Relaxed crystal structures

Fe2MnGa (P4/mmm), no spin, relaxed in r2SCAN:
{"group": "P4/mmm", "cell": {"a": 3.979, "c": 2.762}, "sites": [["Ga", "1a", 0, 0, 0], ["Mn", "1c", 0.5, 0.5, 0], ["Fe", "2e", 0, 0.5, 0.5]]}

Ir2VGa (Fm-3m), relaxed in r2SCAN:
{"group": "Fm-3m", "cell": {"a": 6.074}, "sites": [["Ir", "8c", 0.25, 0.25, 0.25], ["V", "4a", 0, 0, 0], ["Ga", "4b", 0.5, 0.5, 0.5]]}

Ru2ReGa (Fm-3m), relaxed in r2SCAN:
{"group": "Fm-3m", "cell": {"a": 6.092}, "sites": [["Ru", "8c", 0.25, 0.25, 0.25], ["Re", "4a", 0, 0, 0], ["Ga", "4b", 0.5, 0.5, 0.5]]}

Os2MnGa (Fm-3m), relaxed in r2SCAN:
{"group": "Fm-3m", "cell": {"a": 5.981}, "sites": [["Os", "8c", 0.25, 0.25, 0.25], ["Mn", "4a", 0, 0, 0], ["Ga", "4b", 0.5, 0.5, 0.5]]}

Re2IrGa (Cmcm), relaxed in r2SCAN:
{"group": "Cmcm", "cell": {"a": 5.282, "b": 9.918, "c": 4.456}, "sites": [["Ga", "4c", 0, 0.3103, 0.25], ["Ir", "4c", 0, 0.8315, 0.25], ["Re", "8g", 0.2742, 0.0726, 0.25]]}

Re2IrGa (P-3m1), no spin, relaxed in r2SCAN:
{"group": "P-3m1", "cell": {"a": 2.786, "c": 17.498}, "sites": [["Ga", "2d", "1/3", "2/3", 0.0677], ["Ir", "2d", "2/3", "1/3", 0.1879], ["Re", "2d", "1/3", "2/3", 0.3123], ["Re", "2d", "2/3", "1/3", 0.4348]]}
